Relaxed surfaces of Ba9In3O2 (P-3m1)

Miller indices refer to the conventional cell with roughly a = 8.0 Å, c = 9.8 Å. A slab's termination, or an adsorbate's site, needn't be the most stable one. Unless it was free, the lattice is the bulk crystal's, which may come from another functional.

A (11-20) slab (27 Ba, 9 In and 6 O atoms, net moment 0.4 μB), relaxed in r2SCAN with the first 20 atoms held:
42
Lattice="9.6757 0 0 0 13.6656 0 0 0 27.796" pbc="T T F"
Ba 6.549 5.647 11.845
Ba 3.127 8.018 11.845
Ba 0 3.416 11.926
Ba 0 10.249 11.926
Ba 3.127 1.185 12.006
Ba 6.549 12.48 12.006
Ba 0 0 13.898
O 1.62 2.278 13.898
In 6.427 2.278 13.898
Ba 3.127 4.462 13.898
In 0 6.833 13.898
Ba 6.549 9.203 13.898
In 3.249 11.388 13.898
O 8.056 11.388 13.898
Ba 3.127 1.185 15.79
Ba 6.549 12.48 15.79
Ba 0 3.416 15.87
Ba 0 10.249 15.87
Ba 6.549 5.647 15.951
Ba 3.127 8.018 15.951
Ba 7.675 11.55 8.145
Ba 3.945 7.369 8.322
Ba 0.884 2.956 8.37
Ba 2.845 11.069 9.347
Ba 6.697 2.713 9.365
Ba 0.014 6.799 9.571
O 8.69 4.214 9.67
O 2.131 8.687 9.666
In 9.626 13.619 10.218
In 3.366 4.538 10.325
In 6.454 9.076 10.289
In 3.366 4.538 17.471
In 6.454 9.076 17.507
In 9.626 13.619 17.578
O 8.69 4.214 18.126
O 2.131 8.687 18.13
Ba 0.014 6.799 18.225
Ba 6.697 2.713 18.431
Ba 2.845 11.069 18.449
Ba 0.884 2.956 19.426
Ba 3.945 7.369 19.474
Ba 7.675 11.55 19.651

A (01-11) slab (18 Ba, 6 In and 4 O atoms, net moment 2.4 μB), relaxed in r2SCAN with the first 12 atoms held:
28
Lattice="7.8898 0 0 -3.9449 11.8451 0 0 0 26.9628" pbc="T T F"
Ba 1.892 0.704 11.526
Ba 5.998 0.704 11.526
O 0 6.578 11.617
Ba 0 9.069 12.532
In 3.945 9.223 12.538
Ba 1.972 5.912 13.481
Ba 5.917 5.912 13.481
In 0 2.601 14.425
Ba 3.945 2.755 14.431
O 3.945 5.246 15.346
Ba -2.053 11.121 15.437
Ba 2.053 11.121 15.437
Ba 3.942 2.361 8.027
Ba 3.943 11.492 8.273
In -0.01 10.605 9.173
Ba -1.937 7.291 9.891
Ba 1.931 7.294 9.887
O -0.001 1.291 10.001
Ba 0.002 3.833 10.458
In 3.945 4.181 10.905
In 0 7.643 16.057
Ba 3.947 7.992 16.504
O 3.944 10.534 16.962
Ba 2.008 4.534 17.072
Ba 5.876 4.53 17.075
In 3.935 1.22 17.79
Ba -0.002 0.333 18.69
Ba -0.003 9.464 18.936

A (10-12) slab (27 Ba, 9 In and 6 O atoms, net moment 4.1 μB), relaxed in r2SCAN with the first 16 atoms held:
42
Lattice="7.8898 0 0 0 16.7442 0 0 0 27.6451" pbc="T T F"
Ba 1.972 8.379 11.848
Ba 5.917 8.379 11.848
In 3.945 1.855 12.487
O 0 10.245 12.512
Ba 0 1.85 12.641
Ba 1.892 12.007 13.111
Ba 5.998 12.007 13.111
In 0 5.591 13.823
Ba 3.945 5.591 13.823
Ba 1.892 15.919 14.534
Ba 5.998 15.919 14.534
Ba 0 9.333 15.004
O 0 0.937 15.133
In 3.945 9.327 15.158
Ba 1.972 2.803 15.797
Ba 5.917 2.803 15.797
Ba 3.189 13.728 7.771
Ba 3.875 7.899 8.573
O 4.198 15.7 8.78
Ba 6.647 16.212 8.753
Ba 2.853 1.059 9.021
In 7.79 7.481 9.047
Ba 7.773 11.236 9.754
In 3.928 11.142 10.186
Ba 5.644 4.671 10.351
Ba 1.857 4.915 10.586
O 3.88 6.512 11.03
Ba 3.904 14.96 11.238
In 0.144 14.75 11.551
In 0.144 13.177 16.094
Ba 3.904 12.966 16.407
O 3.88 4.67 16.615
Ba 1.857 6.268 17.059
Ba 5.644 6.512 17.294
In 3.928 0.04 17.459
Ba 7.773 16.69 17.891
In 7.79 3.701 18.598
Ba 2.853 10.124 18.624
Ba 6.647 11.715 18.892
O 4.198 12.227 18.865
Ba 3.875 3.283 19.072
Ba 3.189 14.199 19.874

A (10-10) slab (18 Ba, 6 In and 4 O atoms, net moment 3.4 μB), relaxed in r2SCAN with the first 12 atoms held:
28
Lattice="7.8898 0 0 0 9.6757 0 0 0 29.4656" pbc="T T F"
Ba 1.892 3.127 12.502
Ba 5.998 3.127 12.502
O 0 1.62 13.594
In 0 6.427 13.594
Ba 3.945 6.549 13.687
Ba 1.972 0 14.733
Ba 5.917 0 14.733
Ba 0 3.127 15.779
In 3.945 3.249 15.872
O 3.945 8.056 15.872
Ba 2.053 6.549 16.964
Ba 5.837 6.549 16.964
Ba 0.385 9.383 7.447
Ba 4.11 2.19 8.842
O 7.598 7.953 9.205
In 7.837 2.749 9.259
Ba 5.286 7.172 9.538
Ba 1.146 6.066 9.979
Ba 0.067 9.514 11.364
In 3.894 0.053 11.647
In 7.839 9.623 17.819
Ba 4.012 0.162 18.101
Ba 5.091 3.609 19.486
Ba 1.341 2.503 19.927
In 3.892 6.927 20.206
O 3.654 1.723 20.261
Ba 0.165 7.486 20.623
Ba 4.33 0.293 22.019

A (01-12) slab (27 Ba, 9 In and 6 O atoms, net moment 3.3 μB), relaxed in r2SCAN with the first 20 atoms held:
42
Lattice="7.8898 0 0 0 16.7442 0 0 0 27.6451" pbc="T T F"
Ba 1.892 2.802 11.741
Ba 5.998 2.802 11.741
Ba 1.972 8.365 11.848
Ba 5.917 8.365 11.848
Ba 2.053 13.927 11.956
Ba 5.837 13.927 11.956
In 0 0.004 13.803
In 0 5.558 13.842
Ba 3.945 5.705 13.796
O 3.945 8.358 13.828
In 0 11.153 13.823
Ba 3.945 11.153 13.823
O 3.945 13.948 13.817
Ba 3.945 16.601 13.849
Ba 2.053 8.379 15.689
Ba 5.837 8.379 15.689
Ba 1.972 13.941 15.797
Ba 5.917 13.941 15.797
Ba 1.892 2.76 15.904
Ba 5.998 2.76 15.904
Ba 3.948 3.086 7.919
Ba 1.97 8.246 8.065
Ba 5.916 8.243 8.066
Ba 0 0.406 9.325
Ba 0.001 5.221 9.626
O 0 8.44 9.659
Ba 7.888 11.119 9.693
In 3.944 5.814 9.972
In 3.944 10.795 10.045
O 0 2.74 10.117
In 3.946 0.195 10.221
In 3.946 5.367 17.424
O 0 2.822 17.528
In 3.944 11.511 17.6
In 3.944 16.492 17.673
Ba 0.001 0.341 18.019
Ba 7.888 11.187 17.952
O 0 13.867 17.986
Ba 0 5.156 18.32
Ba 1.97 14.06 19.58
Ba 5.916 14.063 19.579
Ba 3.948 2.476 19.726

A (30-32) slab (45 Ba, 15 In and 10 O atoms, net moment 9.8 μB), relaxed in r2SCAN with the first 26 atoms held:
70
Lattice="7.8898 0 0 0 32.0829 0 0 0 26.1033" pbc="T T F"
Ba 2.053 11.078 11.334
Ba 5.837 11.078 11.334
O 3.945 9.249 11.681
In 0 25.263 11.668
Ba 3.945 25.334 11.804
Ba 1.972 7.299 12.021
Ba 5.917 7.299 12.021
Ba 0 21.347 12.239
O 0 5.348 12.362
In 3.945 21.418 12.375
Ba 1.892 3.52 12.708
Ba 5.998 3.52 12.708
In 0 17.508 13.052
Ba 3.945 17.508 13.052
Ba 1.892 31.496 13.395
Ba 5.998 31.496 13.395
In 3.945 13.599 13.728
O 0 29.668 13.742
Ba 0 13.67 13.865
Ba 1.972 27.717 14.082
Ba 5.917 27.717 14.082
Ba 3.945 9.682 14.299
In 0 9.753 14.435
O 3.945 25.767 14.422
Ba 2.053 23.938 14.769
Ba 5.837 23.938 14.769
Ba 0.003 11.817 7.725
Ba 5.511 28.077 8.106
Ba 1.149 30.768 8.093
O 7.823 28.715 8.5
In 4.061 12.422 8.607
Ba 1.425 26.702 8.648
Ba 3.947 8.596 8.838
Ba 6.425 23.073 9.172
Ba 2.218 22.358 9.308
In 7.882 8.715 9.374
Ba 0.034 4.854 9.551
Ba 4.354 1.029 9.756
O 0.087 20.997 9.782
Ba 5.607 19.198 9.909
Ba 1.71 18.685 9.998
In 3.999 4.926 10.092
Ba 5.997 15.428 10.391
O 3.972 17.128 10.416
Ba 2.403 15.021 10.495
In 0.061 1.026 10.633
In 3.667 29.213 10.979
Ba 7.695 29.092 11.136
Ba 7.695 5.924 14.967
In 3.667 5.803 15.124
In 0.061 1.908 15.471
Ba 2.403 19.995 15.608
O 3.972 17.888 15.687
Ba 5.997 19.588 15.712
In 3.999 30.091 16.011
Ba 1.71 16.331 16.106
Ba 5.607 15.818 16.194
Ba 4.354 1.905 16.347
O 0.087 14.019 16.321
Ba 0.034 30.163 16.552
In 7.882 26.301 16.729
Ba 2.218 12.659 16.795
Ba 6.425 11.943 16.931
Ba 3.947 26.421 17.266
Ba 1.425 8.314 17.455
In 4.061 22.594 17.496
O 7.823 6.301 17.603
Ba 1.149 4.249 18.01
Ba 5.511 6.939 17.998
Ba 0.003 23.199 18.378

A (11-22) slab (36 Ba, 12 In and 8 O atoms, net moment 3.6 μB), relaxed in r2SCAN with the first 22 atoms held:
56
Lattice="12.4847 0 0 0 13.6656 0 0 0 27.6446" pbc="T T F"
In 2.488 2.278 11.961
O 8.754 9.11 11.981
Ba 2.583 9.203 12.039
Ba 6.252 3.416 12.486
Ba 6.252 10.249 12.486
Ba 9.922 11.295 12.933
In 10.017 4.555 13.01
O 3.75 11.388 12.991
Ba 1.387 12.48 13.505
Ba 1.285 5.647 13.63
Ba 5.006 0 14.015
In 5.006 6.833 14.015
Ba 8.726 8.018 14.399
Ba 8.624 1.185 14.524
O 6.261 2.278 15.038
In 12.479 9.11 15.019
Ba 0.09 2.371 15.096
Ba 3.759 3.416 15.543
Ba 3.759 10.249 15.543
Ba 7.429 4.462 15.99
O 1.257 4.555 16.048
In 7.523 11.388 16.068
Ba 1.041 9.138 8.087
Ba 9.849 0.193 8.292
In 10.398 7.025 8.507
Ba 1.053 0.952 8.616
Ba 5.501 2.129 8.952
O 11.243 2.126 9.125
Ba 8.813 3.813 9.318
In 4.922 8.994 9.439
Ba 8.639 10.074 9.427
Ba 0.028 4.389 9.664
O 6.325 4.316 10.026
Ba 4.066 5.557 9.992
In 12.312 11.655 10.188
Ba 3.903 12.358 10.432
Ba 7.48 6.789 11.031
In 7.532 13.656 11.073
Ba 11.14 1.401 11.578
Ba 11.2 8.001 11.654
Ba 11.342 5.538 16.612
Ba 11.299 12.493 16.574
In 2.647 13.55 16.925
Ba 2.393 6.798 17.185
Ba 6.279 1.187 17.589
In 10.105 2.275 17.784
Ba 5.873 7.873 17.767
O 3.773 9.369 18.004
Ba 9.843 9.413 18.277
In 4.947 4.496 18.632
Ba 1.256 10.502 18.604
Ba 1.463 2.743 18.762
O 11.256 11.367 18.847
Ba 5.038 11.333 18.912
Ba 8.371 4.415 19.974
Ba 10.052 13.109 20.045

A (01-14) slab (45 Ba, 15 In and 10 O atoms, net moment 4.8 μB), relaxed in r2SCAN with the first 25 atoms held:
70
Lattice="7.8898 0 0 0 28.9934 0 0 0 27.2012" pbc="T T F"
Ba 1.972 3.221 11.592
Ba 5.917 3.221 11.592
Ba 3.945 23.744 11.91
O 0 9.129 11.965
In 0 23.615 11.994
Ba 2.053 15.043 12.46
Ba 5.837 15.043 12.46
Ba 0 6.441 12.732
In 3.945 6.441 12.732
Ba 2.053 26.833 13.003
Ba 5.837 26.833 13.003
O 0 3.753 13.499
In 0 18.26 13.47
Ba 3.945 18.132 13.554
Ba 1.972 9.662 13.872
Ba 5.917 9.662 13.872
Ba 0 1.191 14.19
O 3.945 15.57 14.245
In 3.945 1.063 14.274
Ba 1.892 21.484 14.741
Ba 5.998 21.484 14.741
In 0 12.882 15.012
Ba 3.945 12.882 15.012
Ba 1.892 4.28 15.284
Ba 5.998 4.28 15.284
Ba 0.011 21.78 7.7
Ba 6.874 2.021 8.221
Ba 3.883 4.705 8.543
Ba 5.78 13.249 8.578
Ba 2.108 13.589 8.554
In 4.385 22.708 8.554
O 0.281 19.806 9.036
Ba 7.564 17.345 9.089
In 0.016 5.407 9.283
Ba 2.112 25.655 9.32
Ba 5.974 25.873 9.375
O 4.576 2.574 9.477
In 3.986 16.385 9.699
Ba 2.644 19.791 9.962
Ba 1.897 8.636 10.139
Ba 3.821 0.195 10.156
Ba 5.985 8.555 10.167
In 0.021 28.8 10.711
Ba 6.65 20.513 11.003
O 3.948 26.266 11.068
In 3.922 11.758 11.269
Ba 0.021 11.743 11.63
Ba 0.122 24.625 15.433
In 3.936 24.572 15.705
O 3.949 10.187 15.91
Ba 6.149 16.019 16.054
In 0.001 7.743 16.267
Ba 2.249 16.237 16.397
Ba 3.931 7.613 16.594
O 0.023 22.259 16.599
In 3.987 19.716 17.054
Ba 5.421 27.815 17.091
Ba 2.009 10.834 17.559
Ba 5.927 10.775 17.563
In 7.773 2.206 17.679
Ba 7.783 19.081 17.702
O 0.092 16.596 17.787
Ba 1.645 27.885 17.849
Ba 6.004 22.828 18.225
Ba 1.963 22.645 18.255
O 3.703 28.821 18.406
In 4.087 13.783 18.493
Ba 3.928 2.158 18.566
Ba 7.879 5.603 18.931
Ba 7.888 14.685 19.189

A (10-13) slab (36 Ba, 12 In and 8 O atoms, net moment 4.8 μB), relaxed in r2SCAN with the first 22 atoms held:
56
Lattice="7.8898 0 0 3.9449 22.6672 0 0 0 27.4665" pbc="T T F"
O 3.945 15.12 11.795
Ba 2.053 3.867 11.858
Ba 5.837 3.867 11.858
In 3.945 10.309 12.275
Ba 7.89 10.309 12.275
Ba 5.837 16.751 12.692
Ba 9.943 16.751 12.692
O 3.945 5.498 12.755
In 3.945 0.684 13.226
Ba 7.89 0.652 13.376
Ba 1.972 7.22 13.733
Ba 5.917 7.22 13.733
Ba 3.945 13.788 14.09
In 7.89 13.756 14.241
O 7.89 8.941 14.712
Ba 5.837 20.356 14.775
Ba 9.943 20.356 14.775
Ba 3.945 4.13 15.192
In 7.89 4.13 15.192
Ba 1.892 10.572 15.608
Ba 5.998 10.572 15.608
O 3.945 21.987 15.671
Ba 7.716 19.515 7.446
Ba 7.877 4.564 8.145
In 4.014 3.305 8.863
Ba 9.488 9.973 8.875
O 7.959 21.293 9.014
Ba 5.857 10.114 9.147
Ba 3.902 17.351 9.246
Ba 6.003 0.09 9.308
Ba 2.16 0.206 9.669
In 7.946 16.672 9.682
O 7.832 11.54 9.962
Ba 3.924 6.724 10.241
In 7.828 7.1 10.517
Ba 9.993 13.471 10.671
Ba 6.146 13.573 10.696
Ba 8.01 20.021 11.245
In 4.024 20.089 11.516
In 4.024 17.018 15.95
Ba 8.01 17.086 16.222
Ba 2.201 0.866 16.771
Ba 6.048 0.968 16.795
In 3.883 7.339 16.95
Ba 7.869 7.715 17.226
O 3.887 2.9 17.504
Ba 6.105 14.233 17.798
In 7.946 20.434 17.785
Ba 9.948 14.35 18.158
Ba 3.902 19.756 18.22
Ba 1.912 4.325 18.319
O 7.959 15.814 18.452
Ba 5.543 4.466 18.592
In 7.959 11.135 18.604
Ba 3.932 9.875 19.322
Ba 7.716 17.591 20.02

A (11-22) slab (36 Ba, 12 In and 8 O atoms, net moment 6.9 μB), relaxed in r2SCAN with the first 21 atoms held:
56
Lattice="12.4847 0 0 0 13.6656 0 0 0 27.9043" pbc="T T F"
Ba 8.726 8.018 11.727
Ba 8.624 1.185 11.852
In 12.479 9.11 12.346
O 6.261 2.278 12.366
Ba 0.09 2.371 12.424
Ba 3.759 3.416 12.871
Ba 3.759 10.249 12.871
Ba 7.429 4.462 13.318
O 1.257 4.555 13.376
In 7.523 11.388 13.395
Ba 11.379 5.647 13.89
Ba 11.277 12.48 14.015
In 2.513 0 14.399
Ba 2.513 6.833 14.399
Ba 6.233 1.185 14.784
Ba 6.131 8.018 14.909
In 9.986 2.278 15.404
O 3.768 9.11 15.423
Ba 10.081 9.203 15.481
Ba 1.266 3.416 15.928
Ba 1.266 10.249 15.928
Ba 4.014 12.947 7.939
Ba 7.31 7.149 8.378
Ba 11.074 2.129 8.471
In 7.519 0.018 8.783
Ba 11.092 7.628 8.938
Ba 2.933 9.103 9.229
O 8.82 8.909 9.335
Ba 10.019 11.224 9.649
In 2.417 1.965 9.796
Ba 6.111 3.278 9.751
Ba 6.385 10.501 10.026
O 3.803 11.402 10.195
In 9.775 4.716 10.478
Ba 1.512 5.491 10.773
Ba 1.378 12.364 10.833
In 5.054 6.928 11.336
Ba 4.921 13.644 11.567
O 11.147 11.509 16.303
In 4.989 4.537 16.396
Ba 4.976 11.317 16.389
Ba 8.882 5.655 16.963
Ba 8.861 12.248 17.207
In 0.24 6.65 17.293
Ba 12.321 13.632 17.503
Ba 3.853 8.089 17.989
In 7.665 8.886 18.106
Ba 3.329 0.944 18.236
O 1.329 2.521 18.392
Ba 7.349 2.598 18.536
In 2.182 11.266 19.023
Ba 11.29 3.614 19.062
O 8.81 4.488 19.221
Ba 2.614 4.49 19.256
Ba 11.566 9.069 19.469
Ba 7.801 6.185 20.569
